Relaxed structures: Immm RbO(001) on P3221 SiO2(10-11)

4 cells of RbO(001) on 3 of SiO2(10-11), with [110] along [2-1-1-3]; the film is strained by +1.5% and +0.0% in the plane and −0.3% along its normal. The learned potential PET-MAD placed the film on the substrate, for up to three pairs of terminations. DFT then relaxed up to 6 Å on each side of the interface, with the rest of the substrate held and the rest of the film rigid, and the same atoms of each slab alone.

The interface (156 O, 48 Rb and 54 Si atoms), relaxed in r2SCAN+rVV10:
258
Lattice="2.437 6.8404 0 -12.185 6.8404 0 0 0 57.6" pbc="T T F"
O -0.618 2.595 7.17
O -7.929 9.435 7.17
O -3.055 9.435 7.17
Si -1.241 3.105 8.463
Si -8.552 9.945 8.463
Si -3.678 9.945 8.463
O -6.097 4.836 8.662
O -1.223 4.836 8.662
O -8.534 11.677 8.662
O -2.802 2.795 8.85
O -10.113 9.635 8.85
O -5.239 9.635 8.85
Si -6.719 5.871 9.625
Si -1.845 5.871 9.625
Si -9.156 12.712 9.625
O -11.034 7.322 9.721
O -6.16 7.322 9.721
O -1.286 7.322 9.721
Si -3.779 2.146 9.912
O -0.416 2.668 9.858
Si -11.091 8.986 9.912
Si -6.216 8.986 9.912
O -7.727 9.509 9.858
O -2.853 9.509 9.858
O -8.015 5.514 10.467
O -3.141 5.514 10.467
O 1.733 5.514 10.467
O -3.243 2.411 11.419
O -10.554 9.251 11.419
O -5.68 9.251 11.419
Si -8.625 5.906 11.941
Si -3.751 5.906 11.941
Si 1.123 5.906 11.941
O -5.261 5.304 12.036
O -0.387 5.304 12.036
O -8.641 7.499 12.044
O -3.767 7.499 12.044
O 1.107 7.499 12.044
O -7.698 12.145 12.036
Si -2.279 1.862 12.57
Si -9.59 8.702 12.57
Si -4.716 8.702 12.57
O -1.33 3.045 13.116
O -7.673 5.252 13.057
O -2.799 5.252 13.057
O -8.641 9.886 13.116
O -3.767 9.886 13.116
O -10.11 12.092 13.057
Si -6.179 4.657 13.242
Si -1.305 4.657 13.242
Si -8.616 11.497 13.242
O -10.51 8.105 13.752
O -5.636 8.105 13.752
O -0.762 8.105 13.752
O -5.636 5.041 14.711
O -0.762 5.041 14.711
O -8.073 11.881 14.711
Si -11.053 8.488 15.221
Si -6.179 8.488 15.221
Si -1.305 8.488 15.221
O -3.767 3.26 15.347
O 1.107 3.26 15.347
O -6.204 10.1 15.347
O -0.345 1.033 15.416
O -7.656 7.874 15.416
O -2.782 7.874 15.416
Si -4.701 4.455 15.892
Si 0.173 4.455 15.892
Si -7.138 11.295 15.892
O -8.641 5.65 16.437
O -3.767 5.65 16.437
O 1.107 5.65 16.437
O -10.093 7.877 16.369
O -5.219 7.877 16.369
O -0.345 7.877 16.369
Si -8.616 7.262 16.564
Si -3.742 7.262 16.564
Si 1.132 7.262 16.564
O -5.636 3.869 17.074
O -0.762 3.869 17.074
O -8.073 10.709 17.074
O -0.762 0.805 18.032
O -8.073 7.645 18.032
O -3.199 7.645 18.032
Si -6.179 4.253 18.542
Si -1.305 4.253 18.542
Si -8.616 11.093 18.542
O -2.782 3.638 18.737
O -6.204 5.864 18.669
O -1.33 5.864 18.669
O -10.093 10.478 18.737
O -5.219 10.478 18.737
O -8.641 12.705 18.669
Si -12.012 7.059 19.214
Si -7.138 7.059 19.214
Si -2.264 7.059 19.214
O -5.219 3.641 19.69
O -0.345 3.641 19.69
O -7.656 10.481 19.69
O -11.078 8.255 19.759
O -6.204 8.255 19.759
O -1.33 8.255 19.759
Si -3.742 3.026 19.885
Si -11.053 9.866 19.885
Si -6.179 9.866 19.885
O -8.073 6.474 20.395
O -3.199 6.474 20.395
O 1.675 6.474 20.395
O -3.199 3.41 21.354
O -10.51 10.25 21.354
O -5.636 10.25 21.354
Si -8.73 6.861 21.804
Si -3.86 6.874 21.793
Si 1.037 6.893 21.801
O -10.235 6.254 21.874
O -5.373 6.291 21.863
O -0.489 6.335 21.871
O -1.341 1.634 22.032
O -8.718 8.434 22.089
O -3.824 8.446 22.067
Si -2.267 2.862 22.554
Si -9.635 9.68 22.584
Si -4.741 9.686 22.578
O -6.147 4.032 22.946
O -1.251 4.059 22.935
O -8.612 10.861 22.996
Si -6.158 5.612 23.11
Si -1.271 5.64 23.109
O -2.937 6.173 23.127
Si -8.594 12.448 23.132
O -7.805 6.183 23.161
O 1.944 6.213 23.166
O -3.159 2.44 23.813
O -10.584 9.288 23.814
O -5.639 9.289 23.844
O -5.346 6.027 24.439
O -0.483 6.078 24.445
O -10.214 6.042 24.454
Si -8.632 6.043 24.833
Si -3.76 6.028 24.784
Si 1.1 6.07 24.828
O -3.143 4.64 25.247
Si -3.481 3.026 25.321
O -8.029 4.642 25.281
Si -10.849 9.879 25.332
O -10.514 11.49 25.254
Si -5.91 9.863 25.372
O -3.303 7.295 25.544
O -5.038 2.897 25.63
O -8.188 7.286 25.649
O -0.195 2.892 25.736
O 1.559 7.279 25.683
O -7.451 9.719 25.74
O -2.583 2.289 26.395
O -4.951 9.143 26.414
O -9.885 9.163 26.363
Si -8.346 8.648 26.639
Si -3.394 8.617 26.571
Si -1.036 1.802 26.675
O -2.849 8.32 27.972
O -0.641 1.567 28.137
O -8.017 8.411 28.114
Rb -0.678 7.033 29.703
Rb -10.682 9.561 29.739
Rb -8.117 6.549 30.061
Rb -3.306 9.926 30.091
O -0.207 4.406 31.464
O 0.979 5.2 31.465
O -10.006 7.736 31.739
O -2.589 7.825 31.716
O -8.839 8.601 31.745
O -7.531 4.377 31.764
O -6.349 5.23 31.767
O -1.429 8.704 31.76
Rb -2.002 3.104 33.162
Rb -4.45 6.495 33.178
Rb -0.798 6.468 33.231
Rb -10.635 9.949 33.242
Rb -6.941 9.872 33.177
Rb -9.386 13.27 33.161
Rb -8.179 6.487 33.402
Rb -3.264 9.931 33.404
O -1.429 0.909 34.98
O -0.212 1.763 34.983
O -3.829 4.345 35
O -2.617 5.206 35.019
O -6.298 7.741 35.027
O -5.093 8.608 35.027
O -8.775 11.145 35.018
O -7.564 12.006 35.003
Rb -2.039 3.042 36.695
Rb -4.476 6.462 36.695
Rb -6.913 9.882 36.695
Rb -9.351 13.303 36.695
Rb -8.131 6.463 36.766
Rb -0.82 6.463 36.766
Rb -10.568 9.883 36.766
Rb -3.257 9.883 36.766
O -7.516 4.298 38.479
O -0.205 4.298 38.479
O -6.308 5.209 38.482
O 1.003 5.209 38.482
O -9.953 7.718 38.479
O -2.642 7.718 38.479
O -8.745 8.629 38.482
O -1.434 8.629 38.482
Rb -8.132 6.462 40.197
Rb -0.821 6.462 40.197
Rb -10.569 9.883 40.197
Rb -3.258 9.883 40.197
Rb -2.038 3.043 40.268
Rb -4.475 6.463 40.268
Rb -6.912 9.883 40.268
Rb -9.349 13.303 40.268
O -1.423 0.878 41.981
O -0.216 1.788 41.985
O -3.861 4.298 41.981
O -2.653 5.209 41.985
O -6.298 7.718 41.981
O -5.09 8.629 41.985
O -8.735 11.139 41.981
O -7.527 12.049 41.985
Rb -2.039 3.042 43.699
Rb -4.476 6.462 43.699
Rb -6.913 9.882 43.699
Rb -9.351 13.303 43.699
Rb -8.131 6.463 43.77
Rb -0.82 6.463 43.77
Rb -10.568 9.883 43.77
Rb -3.257 9.883 43.77
O -7.527 4.311 45.463
O -0.216 4.311 45.463
O -6.303 5.187 45.471
O 1.008 5.187 45.471
O -9.964 7.731 45.463
O -2.654 7.731 45.463
O -8.74 8.607 45.471
O -1.429 8.607 45.471
Rb -2.04 3.041 47.166
Rb -4.477 6.461 47.166
Rb -6.914 9.881 47.166
Rb -9.351 13.301 47.166
Rb -8.134 6.458 47.257
Rb -0.823 6.458 47.257
Rb -10.571 9.879 47.257
Rb -3.26 9.879 47.257
O -1.44 0.894 48.874
O -0.209 1.769 48.887
O -3.877 4.314 48.874
O -2.646 5.189 48.887
O -6.314 7.734 48.874
O -5.083 8.609 48.887
O -8.751 11.154 48.874
O -7.52 12.029 48.887
Rb -2.049 3.042 50.449
Rb -4.486 6.462 50.449
Rb -6.923 9.882 50.449
Rb -9.36 13.302 50.449

The strained slab of Immm RbO(001) alone (48 O and 48 Rb atoms), relaxed in r2SCAN+rVV10:
96
Lattice="2.437 6.8404 0 -12.185 6.8404 0 0 0 33.6" pbc="T T F"
Rb -8.133 6.438 6.626
Rb -0.816 6.442 6.628
Rb -10.571 9.859 6.627
Rb -3.255 9.861 6.627
O -7.521 4.295 8.138
O -0.211 4.296 8.139
O -6.297 5.167 8.133
O 1.015 5.166 8.135
O -9.959 7.715 8.138
O -2.646 7.716 8.138
O -8.735 8.586 8.133
O -1.422 8.588 8.134
Rb -2.027 3.011 9.756
Rb -4.464 6.431 9.755
Rb -6.902 9.851 9.754
Rb -9.339 13.271 9.756
Rb -8.125 6.44 9.894
Rb -0.815 6.441 9.895
Rb -10.562 9.859 9.895
Rb -3.252 9.861 9.895
O -1.417 0.866 11.561
O -0.196 1.733 11.559
O -3.854 4.286 11.56
O -2.633 5.154 11.559
O -6.291 7.706 11.56
O -5.07 8.573 11.558
O -8.728 11.126 11.56
O -7.507 11.993 11.558
Rb -2.024 3.008 13.264
Rb -8.115 6.428 13.335
Rb -4.461 6.428 13.264
Rb -0.804 6.428 13.335
Rb -10.552 9.849 13.335
Rb -6.898 9.848 13.264
Rb -3.241 9.849 13.335
Rb -9.335 13.268 13.264
O -7.5 4.264 15.048
O -0.189 4.264 15.048
O -9.937 7.684 15.048
O -2.626 7.684 15.048
O -6.292 5.174 15.052
O 1.019 5.174 15.052
O -8.729 8.594 15.052
O -1.418 8.594 15.052
Rb -2.022 3.008 16.837
Rb -8.116 6.428 16.766
Rb -4.46 6.428 16.837
Rb -0.805 6.428 16.766
Rb -10.553 9.848 16.766
Rb -6.896 9.849 16.837
Rb -3.242 9.848 16.766
Rb -9.333 13.269 16.837
O -1.408 0.844 18.55
O -0.2 1.754 18.554
O -3.845 4.264 18.55
O -2.637 5.174 18.554
O -6.282 7.684 18.55
O -5.074 8.594 18.554
O -8.719 11.104 18.55
O -7.511 12.015 18.554
Rb -2.024 3.008 20.268
Rb -8.115 6.428 20.339
Rb -4.461 6.428 20.268
Rb -0.804 6.428 20.339
Rb -10.552 9.849 20.339
Rb -6.898 9.848 20.268
Rb -3.241 9.849 20.339
Rb -9.335 13.268 20.268
O -7.512 4.277 22.032
O -0.201 4.277 22.032
O -6.287 5.152 22.04
O 1.024 5.152 22.04
O -9.949 7.697 22.032
O -2.638 7.697 22.032
O -8.724 8.572 22.04
O -1.413 8.572 22.04
Rb -2.025 3.006 23.735
Rb -4.461 6.426 23.735
Rb -6.899 9.847 23.735
Rb -9.336 13.267 23.735
Rb -8.118 6.424 23.826
Rb -0.807 6.424 23.826
Rb -10.556 9.844 23.826
Rb -3.244 9.844 23.826
O -1.424 0.859 25.444
O -3.861 4.279 25.444
O -6.298 7.7 25.444
O -8.735 11.12 25.444
O -0.194 1.734 25.456
O -2.631 5.155 25.456
O -5.068 8.575 25.456
O -7.505 11.995 25.456
Rb -2.033 3.007 27.018
Rb -4.47 6.427 27.018
Rb -6.907 9.848 27.018
Rb -9.344 13.268 27.018

The interface (156 O, 48 Rb and 54 Si atoms), relaxed in r2SCAN+rVV10:
258
Lattice="2.437 6.8404 0 -12.185 6.8404 0 0 0 56" pbc="T T F"
O -8.968 6.982 7.299
O -4.094 6.982 7.299
O 0.78 6.982 7.299
O -6.568 5.485 7.446
O -1.694 5.485 7.446
O -9.005 12.325 7.446
Si -7.606 6.693 7.91
Si -2.732 6.693 7.91
Si 2.142 6.693 7.91
O -3.172 3.316 8.031
O -10.483 10.157 8.031
O -5.609 10.157 8.031
Si -6.869 4.304 8.489
Si -1.995 4.304 8.489
Si -9.306 11.144 8.489
O -11.675 7.887 8.644
O -6.801 7.887 8.644
O -1.927 7.887 8.644
Si -4.204 2.579 9.037
Si 0.67 2.579 9.037
Si -6.641 9.419 9.037
O -5.615 3.442 9.054
O -0.741 3.442 9.054
O -8.052 10.282 9.054
O -7.765 5.482 9.488
O -2.891 5.482 9.488
O -10.202 12.323 9.488
O -3.419 2.608 10.486
O -10.73 9.449 10.486
O -5.856 9.449 10.486
Si -8.576 5.924 10.878
Si -3.702 5.924 10.878
Si 1.172 5.924 10.878
O -8.772 7.538 10.857
O -3.898 7.538 10.857
O 0.976 7.538 10.857
O -5.158 5.261 11.079
O -0.284 5.261 11.079
O -7.595 12.101 11.079
Si -2.355 1.904 11.496
Si -9.666 8.745 11.496
Si -4.792 8.745 11.496
O -1.33 3.045 12.075
O -7.618 5.372 12.054
O -2.744 5.372 12.054
O -8.641 9.886 12.075
O -3.767 9.886 12.075
O -10.055 12.213 12.054
Si -6.179 4.657 12.202
Si -1.305 4.657 12.202
Si -8.616 11.497 12.202
O -10.51 8.105 12.712
O -5.636 8.105 12.712
O -0.762 8.105 12.712
O -5.636 5.041 13.67
O -0.762 5.041 13.67
O -8.073 11.881 13.67
Si -11.053 8.488 14.18
Si -6.179 8.488 14.18
Si -1.305 8.488 14.18
O -3.767 3.26 14.307
O 1.107 3.26 14.307
O -6.204 10.1 14.307
O -0.345 1.033 14.375
O -7.656 7.874 14.375
O -2.782 7.874 14.375
Si -4.701 4.455 14.852
Si 0.173 4.455 14.852
Si -7.138 11.295 14.852
O -10.093 7.877 15.328
O -5.219 7.877 15.328
O -0.345 7.877 15.328
O -8.641 5.65 15.397
O -3.767 5.65 15.397
O 1.107 5.65 15.397
Si -8.616 7.262 15.523
Si -3.742 7.262 15.523
Si 1.132 7.262 15.523
O -5.636 3.869 16.033
O -0.762 3.869 16.033
O -8.073 10.709 16.033
O -0.762 0.805 16.992
O -8.073 7.645 16.992
O -3.199 7.645 16.992
Si -6.179 4.253 17.502
Si -1.305 4.253 17.502
Si -8.616 11.093 17.502
O -6.204 5.864 17.628
O -1.33 5.864 17.628
O -8.641 12.705 17.628
O -2.782 3.638 17.697
O -10.093 10.478 17.697
O -5.219 10.478 17.697
Si -12.012 7.059 18.173
Si -7.138 7.059 18.173
Si -2.264 7.059 18.173
O -5.219 3.641 18.65
O -0.345 3.641 18.65
O -7.656 10.481 18.65
O -11.078 8.255 18.718
O -6.204 8.255 18.718
O -1.33 8.255 18.718
Si -3.742 3.026 18.845
Si -11.053 9.866 18.845
Si -6.179 9.866 18.845
O -8.073 6.474 19.355
O -3.199 6.474 19.355
O 1.675 6.474 19.355
O -3.199 3.41 20.313
O -10.51 10.25 20.313
O -5.636 10.25 20.313
Si -8.618 6.736 20.846
Si -3.742 6.74 20.842
Si 1.136 6.735 20.847
O -9.984 5.877 21.027
O -5.118 5.896 21.001
O -0.239 5.89 21.02
O -1.544 1.478 21.076
O -8.87 8.316 21.076
O -3.987 8.322 21.08
Si -2.48 2.7 21.576
Si -9.804 9.538 21.584
Si -4.915 9.55 21.579
O -7.543 6.218 21.948
O -2.676 6.205 21.944
O 2.206 6.206 21.949
Si -6.14 5.461 22.167
Si -1.272 5.45 22.176
Si -8.58 12.285 22.188
O -6.407 3.862 22.256
O -1.542 3.851 22.261
O -8.863 10.687 22.275
O -3.621 2.08 22.55
O -10.951 8.917 22.555
O -6.056 8.954 22.567
O -10.288 5.913 23.627
O -5.397 5.928 23.596
O -0.554 5.913 23.617
O -0.87 1.19 24.032
Si 0.532 2.06 24.033
O -8.176 8.088 24
O -3.306 8.065 23.988
Si -6.761 8.928 24.038
Si -1.894 8.909 24.02
O -4.443 3.582 24.496
O 0.438 3.581 24.502
O -6.878 10.431 24.548
Si 0.316 7.149 24.571
Si -9.397 7.188 24.56
Si -4.529 7.175 24.556
O -10.613 8.136 25.016
O -5.74 8.13 25.015
O -0.876 8.133 25.016
Si -5.245 4.808 25.165
Si -0.409 4.764 25.2
Si -7.66 11.676 25.212
O -4.201 6.024 25.63
O -9.054 6.054 25.643
O 0.602 6.002 25.67
O -1.727 4.43 25.881
O -6.544 4.573 25.921
O -8.941 11.418 25.999
Rb -2.87 3.1 28.198
Rb 2.074 6.305 28.243
Rb -5.677 6.22 28.337
Rb -7.933 9.789 28.335
O -1.104 1.686 29.829
O 0.137 7.677 29.79
O -4.786 4.202 29.946
O -3.625 5.105 29.925
O -6.079 8.482 29.903
O -7.298 7.657 29.98
O -9.659 11.075 29.988
O -8.437 11.903 29.993
Rb -1.732 6.38 31.398
Rb -4.195 9.765 31.44
Rb 0.693 2.94 31.46
Rb -9.069 6.353 31.502
Rb -2.948 2.929 31.56
Rb -5.402 6.376 31.624
Rb 1.884 6.403 31.584
Rb -7.84 9.781 31.658
O -1.137 4.23 33.264
O -7.218 5.074 33.295
O 0.076 5.093 33.267
O -10.896 7.64 33.305
O -3.553 7.638 33.27
O -9.681 8.5 33.303
O -2.341 8.502 33.269
O -5.994 11.051 33.306
Rb -2.959 2.941 35.048
Rb 0.695 2.94 34.977
Rb -9.053 6.36 34.977
Rb -5.396 6.361 35.048
Rb -1.742 6.36 34.977
Rb 1.915 6.361 35.048
Rb -7.833 9.781 35.048
Rb -4.179 9.78 34.977
O -1.137 1.686 36.764
O -4.781 4.196 36.761
O -3.574 5.106 36.764
O -7.218 7.616 36.761
O 0.093 7.616 36.761
O -6.011 8.527 36.764
O -9.655 11.037 36.761
O -8.448 11.947 36.764
Rb -2.96 2.94 38.479
Rb -5.397 6.36 38.479
Rb 1.914 6.36 38.479
Rb -7.834 9.78 38.479
Rb 0.696 2.941 38.55
Rb -9.052 6.361 38.55
Rb -1.741 6.361 38.55
Rb -4.178 9.781 38.55
O -1.126 4.196 40.263
O -7.229 5.106 40.267
O 0.082 5.106 40.267
O -10.874 7.616 40.263
O -3.563 7.616 40.263
O -9.666 8.527 40.267
O -2.355 8.527 40.267
O -6 11.037 40.263
Rb 0.695 2.94 41.981
Rb -9.053 6.36 41.981
Rb -1.742 6.36 41.981
Rb -4.179 9.78 41.981
Rb -2.959 2.941 42.052
Rb -5.396 6.361 42.052
Rb 1.915 6.361 42.052
Rb -7.833 9.781 42.052
O -4.793 4.209 43.745
O -7.23 7.629 43.745
O 0.081 7.629 43.745
O -9.667 11.049 43.745
O -1.131 1.664 43.753
O -3.568 5.085 43.753
O -6.005 8.505 43.753
O -8.442 11.925 43.753
Rb 0.694 2.938 45.448
Rb -9.054 6.359 45.448
Rb -1.743 6.359 45.448
Rb -4.18 9.779 45.448
Rb -2.963 2.936 45.539
Rb -5.4 6.356 45.539
Rb 1.911 6.356 45.539
Rb -7.837 9.777 45.539
O -1.142 4.212 47.157
O -7.223 5.087 47.169
O 0.088 5.087 47.169
O -10.89 7.632 47.157
O -3.579 7.632 47.157
O -9.66 8.507 47.169
O -2.349 8.507 47.169
O -6.016 11.052 47.157
Rb 0.686 2.939 48.731
Rb -9.062 6.36 48.731
Rb -1.751 6.36 48.731
Rb -4.188 9.78 48.731
